Relaxed structures from a DFT study of an O vacancy near the interface of Al2O3 on As-terminated In0.5Ga0.5As(001)

They can include metastable forms and reference structures, such as a clean host or a free molecule. Learned potentials proposed many of the starting structures, and made any amorphous part.

A periodic cell (Al116As112Ga48H8In48O161), relaxed in HSE06:
493
Lattice="11.849 11.7451 0 -11.849 11.7451 0 -0.5169 -0.4714 31.2563" pbc="T T T"
As 4.159 4.742 0.199
As -10.942 12.439 0.214
As 0.898 12.464 0.232
As 7.97 13.781 0.237
As -3.903 13.87 0.183
As 4.176 16.474 0.231
As -3.736 7.732 0.29
As -3.716 19.507 0.265
As -1.187 4.846 0.416
H 5.253 5.785 0.369
As -1.209 16.593 0.402
H 5.277 17.506 0.425
As 0.673 6.514 0.515
As 0.669 18.249 0.514
As -8.387 9.346 0.619
As -2.252 9.693 0.643
As 9.621 9.702 0.647
As 3.417 9.344 0.668
In -0.038 2.741 1.542
In 5.776 8.736 1.533
In -6.066 8.727 1.554
Ga -9.186 11.473 1.593
Ga 2.637 11.485 1.622
In -0.059 14.505 1.552
In -6.11 14.702 1.632
Ga -3.328 11.774 1.713
In 5.742 14.676 1.669
Ga 8.539 11.744 1.764
Ga 2.635 5.729 1.903
Ga -2.841 5.927 1.883
In -0.158 8.618 1.894
Ga 2.632 17.468 1.91
Ga -2.848 17.686 1.873
In -0.14 20.364 1.887
As -7.719 13.073 2.983
As 4.119 13.064 3.009
As -4.461 4.395 3.117
As -1.776 13.149 3.1
As 10.101 13.136 3.112
As -4.475 16.16 3.107
As 4.191 7.208 3.179
As -4.598 10.189 3.186
As 7.244 10.169 3.199
As 4.191 18.947 3.185
As 1.426 4.106 3.276
As 1.381 10.142 3.315
As 1.416 15.856 3.285
As 1.41 21.882 3.3
As -1.706 7.292 3.521
As -1.703 19.045 3.51
In -6.192 11.676 4.62
In 5.657 11.666 4.633
Ga -3.165 14.585 4.585
Ga 8.702 14.569 4.593
In 5.717 5.729 4.684
Ga 2.802 8.644 4.683
In -0.278 11.631 4.663
In 11.6 11.618 4.663
Ga -8.988 14.469 4.668
Ga 2.849 14.471 4.682
In 5.72 17.463 4.682
Ga 2.809 20.387 4.689
In -0.118 5.637 4.755
Ga -3.204 8.762 4.763
Ga 8.649 8.755 4.77
In -0.127 17.392 4.76
As -7.71 10.168 6.136
As 4.132 10.162 6.14
As -10.416 13.033 6.119
As 1.417 13.033 6.122
As -4.533 13.104 6.076
As 7.322 13.096 6.079
As -1.81 4.237 6.157
As 4.18 4.212 6.155
As -4.563 7.223 6.156
As 1.451 7.174 6.164
As -1.813 10.191 6.202
As 10.047 10.189 6.198
As -1.817 15.986 6.156
As 4.177 15.956 6.161
As 1.451 18.922 6.169
As -4.562 18.969 6.162
In -0.16 2.775 7.583
Ga 2.799 5.699 7.606
Ga -3.167 5.754 7.606
In -6.127 8.705 7.631
In -0.183 8.658 7.6
In 5.721 8.704 7.635
Ga -9.079 11.59 7.634
Ga 2.762 11.588 7.634
Ga -3.182 11.662 7.612
Ga 8.676 11.656 7.611
In -6.081 14.522 7.639
In -0.17 14.526 7.588
In 5.769 14.517 7.639
Ga 2.797 17.447 7.612
Ga -3.17 17.5 7.612
In -0.181 20.405 7.607
As -4.516 4.285 9.093
As 1.413 4.256 9.066
As -1.796 7.211 9.083
As 4.141 7.181 9.064
As -10.44 10.121 9.098
As 1.405 10.115 9.097
As -4.518 10.175 9.085
As 7.334 10.174 9.085
As -7.695 13.059 9.102
As -1.78 13.086 9.066
As 4.152 13.056 9.099
As 10.076 13.085 9.062
As -4.519 16.031 9.098
As 1.408 16.005 9.07
As 4.141 18.932 9.065
As -1.797 18.957 9.087
In -0.189 -0.131 10.54
Ga -3.118 2.816 10.524
Ga 2.785 2.806 10.543
In -0.217 5.7 10.529
Ga 2.772 8.613 10.545
In -0.194 11.609 10.538
Ga 2.784 14.55 10.541
Ga -3.122 14.564 10.529
In -0.219 17.451 10.538
Ga 2.774 20.366 10.548
In 5.704 5.735 10.569
Ga -3.153 8.708 10.56
Ga 8.696 8.708 10.564
In -6.09 11.613 10.596
In 5.757 11.609 10.594
In 5.707 17.481 10.563
As -1.759 4.212 12.042
As 1.371 7.149 12
As -4.544 7.219 12.002
As -7.664 10.062 11.99
As 4.187 10.05 11.986
As -1.766 10.167 12.04
As 10.084 10.173 12.039
As -10.463 13.123 11.994
As -4.481 13.141 12.019
As 1.384 13.118 11.986
As 7.37 13.14 12.013
As -1.763 15.96 12.046
As 1.37 18.906 12.003
As -4.547 18.964 12.005
As 4.135 4.247 12.063
As 4.136 15.996 12.055
Ga -9.047 11.598 13.316
Ga 2.796 11.584 13.303
Ga -3.187 5.704 13.402
Ga -3.191 17.452 13.407
Ga 2.682 5.669 13.501
In -0.183 8.643 13.482
Ga -3.083 11.723 13.488
Ga 8.761 11.721 13.487
In 5.802 14.581 13.54
Ga 2.683 17.417 13.495
In -0.178 20.407 13.488
In -0.159 2.794 13.598
In -6.096 8.643 13.575
In 5.75 8.637 13.584
In -0.157 14.538 13.591
In -6.047 14.582 13.551
As -10.413 10.243 14.815
As 1.429 10.224 14.801
As -7.696 13 14.806
As 4.153 12.991 14.78
As -1.868 18.9 14.848
As -1.871 7.142 14.859
As 4.018 7.127 14.944
As -4.441 10.256 14.882
As 7.405 10.256 14.887
As 4.015 18.888 14.931
As -4.533 4.415 15.046
As -1.708 1.338 15.138
As -1.704 13.084 15.133
As 1.402 15.98 15.134
As -4.529 16.152 15.056
As 1.394 4.239 15.151
Ga -3.066 8.77 16.302
Ga 8.785 8.769 16.303
Ga -8.993 8.873 16.298
Ga 2.853 8.869 16.293
In -6.207 11.536 16.364
In 5.621 11.529 16.356
Ga -9.051 14.272 16.439
Ga 2.8 14.251 16.417
In -0.304 17.55 16.44
Ga -3.143 2.927 16.453
In -0.315 5.799 16.471
Ga -3.12 14.679 16.47
In 5.531 5.723 16.568
In -11.922 11.512 16.596
In -0.073 11.504 16.581
In 5.512 17.472 16.55
As -5.265 7.969 17.515
As 0.732 7.998 17.498
As 6.588 7.967 17.527
As 0.741 19.74 17.488
H 8.427 12.062 17.727
As 2.15 12.262 17.747
As -4.512 13.095 17.748
As 7.316 13.099 17.744
As 4.593 15.276 17.729
H -3.396 12.06 17.76
As -9.715 12.307 17.789
As -7.262 15.273 17.776
As -1.218 9.477 17.899
As -7.142 9.598 17.878
As 4.7 9.591 17.873
As -1.205 21.219 17.897
As -1.84 4.513 18.245
As -1.832 16.289 18.202
H 1.04 7.692 18.95
H 1.042 19.426 18.938
Al 3.042 15.708 19.423
Al 3.041 3.965 19.474
O 1.456 16.46 19.736
O 1.441 4.688 19.781
O -4.954 5.877 19.819
O 9.624 11.5 19.773
O 0.022 13.809 19.813
Al -0.137 15.586 19.836
O -4.923 17.626 19.826
O -0.001 2 19.931
Al -0.142 3.791 19.872
Al -4.908 7.842 19.906
Al 6.954 7.81 19.925
O -2.141 11.487 19.895
Al -3.209 5.674 19.971
Al 1.546 12.842 20.002
Al -3.154 17.424 19.987
Al -10.287 12.81 20.072
O -4.859 9.617 20.199
O 6.949 9.584 20.206
Al -4.377 13.505 20.16
Al 7.44 13.466 20.165
Al -1.46 1.116 20.42
O -3.062 7.447 20.399
O -7.32 12.089 20.357
O 4.533 12.074 20.353
Al -1.387 12.906 20.432
O -2.738 14.147 20.403
O -3.04 19.24 20.402
O -2.754 2.36 20.495
Al 8.337 10.638 20.492
O 2.771 14.222 20.525
O 3.853 5.163 20.613
Al -3.479 10.684 20.575
Al -6.188 10.823 20.619
Al 5.631 10.791 20.629
O 3.86 16.913 20.551
O -9.09 14.244 20.666
O -5.741 14.509 20.746
O 6.092 14.496 20.739
Al -7.342 13.698 20.806
Al 4.475 13.687 20.784
Al -6.343 5.731 20.879
Al 5.533 5.712 20.892
O -4.697 11.923 20.934
O 7.144 11.885 20.933
Al 2.185 17.606 21.032
Al 2.154 5.855 21.076
O -6.342 7.5 21.108
O 5.483 7.474 21.118
O 0.953 11.7 21.202
O -10.801 11.644 21.262
O 2.639 7.543 21.432
O 2.688 19.289 21.399
O -0.684 3.859 21.608
O -3.103 4.936 21.616
O 0.39 6.407 21.609
O -0.676 15.693 21.565
O 0.456 18.149 21.591
Al -2.021 8.187 21.654
Al -2.053 19.979 21.746
O -0.358 8.896 21.839
O -2.77 9.794 21.948
O 9.127 9.894 21.913
O -0.326 20.602 21.871
Al -2.522 3.297 22.028
Al -7.65 8.323 22.014
Al 4.181 8.283 22.035
O -7.054 10.038 22.036
O 4.735 10.008 22.023
Al -2.321 14.783 22.077
O -1.398 0.874 22.234
O -1.344 13.103 22.2
Al 0.557 10.45 22.298
Al 0.636 22.126 22.336
O -5.593 5.084 22.405
Al 1.068 7.897 22.369
O -5.464 16.814 22.36
Al 1.123 19.611 22.37
O 1.987 4.785 22.529
O -7.424 14.418 22.527
O 4.395 14.399 22.506
Al -5.61 15.025 22.499
Al 6.195 15.018 22.487
O 2.053 16.55 22.506
Al 0.187 5.009 22.646
Al 0.238 16.761 22.632
Al -3.613 17.263 22.573
O 7.818 14.221 22.693
O -3.971 14.25 22.666
Al 2.725 3.22 22.756
Al -3.939 5.864 22.92
Al 2.78 15.035 22.89
O -2.585 7.149 23.018
O -9.907 9.433 23
O 1.838 9.479 23.014
Al 9.784 11.1 23.004
O -2.719 18.811 22.967
Al -0.413 1.918 23.308
O 1.255 2.424 23.279
Al -2.245 10.515 23.433
O 1.313 14.249 23.395
Al -0.38 13.797 23.457
Al -7.025 11.006 23.592
Al 4.786 10.955 23.587
O -1.735 3.033 23.684
O -7.719 7.733 23.718
O 4.037 7.742 23.75
O -0.557 10.876 23.727
O 5.897 12.457 23.742
O -0.5 22.504 23.738
O -5.92 12.537 23.753
O -1.659 14.951 23.822
O 8.482 11.581 24.044
Al 7.506 13.085 24.025
Al -4.312 13.194 24.03
O 1.178 7.371 24.075
O -3.375 11.683 24.057
O -8.27 12.275 24.126
O 3.548 12.271 24.143
O 1.311 19.088 24.073
O -4.785 7.031 24.229
O -0.418 5.206 24.333
O 6.103 14.88 24.323
O -5.702 14.981 24.331
O -3.485 16.656 24.269
O -0.273 16.989 24.317
O -3.535 4.857 24.404
O 6.098 9.947 24.372
O -5.727 10.041 24.43
Al -7.19 13.736 24.438
Al -9.248 8.598 24.543
Al 2.511 8.639 24.548
Al 4.67 13.659 24.474
O 3.172 3.27 24.616
Al -3.099 7.616 24.673
O -2.868 9.355 24.663
O 3.29 15.056 24.687
O -4.946 18.539 24.731
Al -3.203 19.056 24.712
Al -6.469 7.159 24.801
O 8.921 9.001 24.818
O -8.082 9.979 24.843
O 3.727 9.989 24.843
Al -1.887 4.295 24.927
Al 5.189 7.145 24.944
O -0.032 1.374 24.955
Al 7.734 10.19 24.954
Al -1.861 16.336 25.037
Al -5.201 16.651 24.987
Al -5.163 4.59 25.123
Al -4.185 10.449 25.084
O 0.017 13.2 25.067
Al 1.524 2.355 25.198
O 4.899 5.428 25.261
Al 0.751 6.193 25.321
Al -11.996 11.433 25.339
Al 1.579 14.153 25.283
O 5.143 17.208 25.303
Al 0.912 17.884 25.304
Al -0.16 11.519 25.36
Al -8.835 11.447 25.655
Al 3.005 11.451 25.684
Al 3.454 4.583 25.824
O 7.928 13.359 25.784
O -3.918 13.459 25.782
O -10.511 10.707 25.872
O 1.305 10.752 25.88
Al 3.647 16.355 25.883
O -2.14 18.243 25.893
O 2.368 5.907 25.966
O -2.317 6.934 26.02
Al -6.577 9.829 26.028
Al 5.292 9.851 26.002
O 2.543 17.655 25.957
O 0.964 3.618 26.244
O -6.528 8.068 26.322
O 2.157 8.456 26.301
O -9.402 13.018 26.28
O 2.482 13.036 26.331
O 4.971 13.669 26.287
O -6.918 13.789 26.256
O 1.048 15.436 26.305
O 2.271 20.176 26.306
O 5.144 8.128 26.409
O -1.553 11.838 26.449
O -1.995 3.419 26.453
O 10.346 11.751 26.46
O -1.98 15.296 26.498
Al -2.304 1.624 26.604
O 7.051 10.227 26.59
Al -2.3 13.514 26.582
Al -5.282 14.253 26.629
O -4.793 10.213 26.681
O -5.02 16.011 26.653
Al 6.592 14.024 26.757
O 6.841 15.79 26.765
O 0.239 6.758 26.92
O -7.457 11.122 26.88
O 4.372 11.08 26.908
O 0.361 18.449 26.895
Al -1.257 19.178 27.178
O -0.707 20.904 27.196
Al -1.317 7.571 27.298
O -0.762 9.278 27.264
Al 1.084 9.575 27.322
Al 1.132 21.25 27.3
O 3.394 3.841 27.479
Al 2.083 7.004 27.487
Al -8.365 13.769 27.528
O 3.573 15.577 27.5
Al 2.187 18.724 27.485
Al 3.533 13.755 27.582
Al 10.63 10.731 27.932
Al 1.111 3.628 27.978
Al -1.25 10.874 27.96
Al 1.117 15.392 28.033
Al -6.615 7.596 28.059
Al 5.126 7.644 28.128
Al 7.704 9.949 28.207
Al -2.159 3.656 28.309
O 3.76 6.542 28.28
Al -4.181 10.019 28.336
O -11.381 11.037 28.345
O 0.445 11.158 28.342
O -4.952 13.838 28.304
Al -2.159 15.504 28.329
Al -5.123 16.668 28.282
O 3.865 18.25 28.275
O -3.375 20.142 28.253
O -2.458 1.877 28.367
Al -5.071 4.808 28.358
O -5.237 6.547 28.425
O -3.454 8.464 28.434
O -2.465 13.715 28.363
O 6.924 13.696 28.417
O 6.536 6.645 28.477
O 1.825 2.077 28.615
O 1.729 8.483 28.649
Al -7.097 11.259 28.64
O 1.807 20.179 28.64
O -0.505 4.063 28.686
O 1.63 5.287 28.717
O 9.061 11.044 28.67
O -2.824 11.149 28.694
Al 4.746 11.165 28.674
O 1.88 13.874 28.659
O -0.481 15.839 28.732
O 1.711 17.02 28.735
O -3.373 4.868 28.778
O -7.114 9.147 28.766
O -3.423 16.698 28.761
O -1.477 18.461 28.809
O -1.529 6.743 28.872
O 4.652 9.176 28.879
O 4.485 13.041 28.933
O -7.393 13.102 28.885
Al 3.572 4.897 28.977
O 6.568 11.094 29.012
O -5.315 11.218 29.033
Al 3.641 16.619 29.013
Al -3.418 6.838 29.132
Al -3.866 12.618 29.123
O -6.451 15.876 29.135
Al -3.392 18.598 29.108
O -8.856 11.036 29.188
O 2.948 11.054 29.215
Al 8.004 12.465 29.193
Al -10.319 12.154 29.326
O 5.472 15.799 29.25
Al -0.122 5.686 29.374
Al 1.533 12.205 29.359
Al -0.056 17.471 29.369
Al -8.762 9.273 29.563
Al 2.986 9.301 29.619
Al -6.156 14.144 29.601
Al 5.717 14.054 29.699
H -2.346 9.413 30.469
H -2.343 21.205 30.472
